Relaxed structures from a DFT study of the aqueous oxidation of the Si-Si bond of Si(GeH3)(SiH3)(OH)-SiH3 (a cluster model of SiGe) by HO2⁻; 3 further explicit waters, multistep oxidation

They can include metastable forms and fragments. Learned potentials proposed many of the starting structures.

The reactants' complex (1 Ge, 17 H, 6 O and 3 Si atoms, charge -1, singlet), relaxed in B3LYP-D4 in a continuum of water:
27
pbc="F F F"
O 0.461 0.506 0.826
Si 0.711 0.032 -0.707
Si 2.718 -1.187 -0.942
Ge -1.029 -1.431 -1.511
Si 0.842 1.83 -2.226
O -2.243 2.143 0.346
O -1.225 2.386 1.344
O -1.012 -1.095 2.319
O 2.547 0.545 2.477
O -3.347 -0.137 1.316
H -2.705 1.333 0.697
H 3.926 -0.354 -0.679
H 2.846 -1.732 -2.323
H 2.765 -2.341 0.001
H -0.719 -1.948 -2.938
H -1.195 -2.68 -0.611
H -2.414 -0.745 -1.576
H -0.432 2.595 -2.324
H 1.171 1.331 -3.592
H 1.91 2.795 -1.835
H -0.528 1.673 1.128
H -0.406 -0.523 1.757
H -0.837 -2.004 2.034
H 1.761 0.528 1.86
H 2.508 -0.302 2.945
H -3.543 -0.658 0.522
H -2.53 -0.559 1.694

The products' complex (1 Ge, 17 H, 6 O and 3 Si atoms, charge -1, singlet), relaxed in B3LYP-D4 in a continuum of water:
27
pbc="F F F"
O -0.649 0.143 0.045
Si 0.755 0.29 -0.717
Si 0.925 2.315 -1.911
Ge 2.571 0.046 0.847
Si 0.55 -2.49 -2.084
O 0.963 -0.913 -1.858
O -2.87 -0.325 -1.352
O -0.724 -1.608 2.035
O -1.417 0.524 3.743
O -1.606 2.167 1.464
H -2.71 -1.162 -1.81
H -0.195 2.468 -2.883
H 0.88 3.481 -0.986
H 2.201 2.405 -2.677
H 2.565 1.156 1.926
H 3.969 0.088 0.182
H 2.485 -1.303 1.607
H 1.245 -2.975 -3.299
H -0.916 -2.626 -2.269
H 0.964 -3.31 -0.917
H -2.028 -0.158 -0.84
H -0.693 -0.972 1.259
H 0.199 -1.873 2.166
H -1.16 -0.287 3.251
H -1.533 1.185 3.024
H -1.257 1.423 0.89
H -2.516 2.311 1.165

An intermediate (1 Ge, 17 H, 6 O and 3 Si atoms, charge -1, singlet), relaxed in B3LYP-D4 in a continuum of water:
27
pbc="F F F"
O 1.445 -0.182 0.091
Si 0.048 0.507 0.789
Si 0.083 2.767 1.418
Ge 1.023 -0.061 3.208
Si -1.822 -0.782 1.415
O 0.021 1.659 -1.716
O -0.698 0.732 -0.842
O 1.873 -0.139 -2.598
O 0.317 -2.144 -3.724
O -1.859 -0.989 -2.575
H 2.149 -0.43 0.705
H -0.514 2.893 2.78
H -0.651 3.721 0.535
H 1.483 3.271 1.524
H 1.758 -1.446 3.345
H 2.114 0.914 3.785
H 0.014 -0.126 4.408
H -2.897 -0.985 0.399
H -1.389 -2.14 1.853
H -2.458 -0.127 2.592
H -1.458 -0.383 -1.897
H 1.852 -0.319 -1.63
H 0.68 1.063 -2.161
H 0.488 -3.008 -3.319
H 1.383 -0.89 -3.009
H -0.519 -1.82 -3.301
H -2.466 -1.556 -2.076
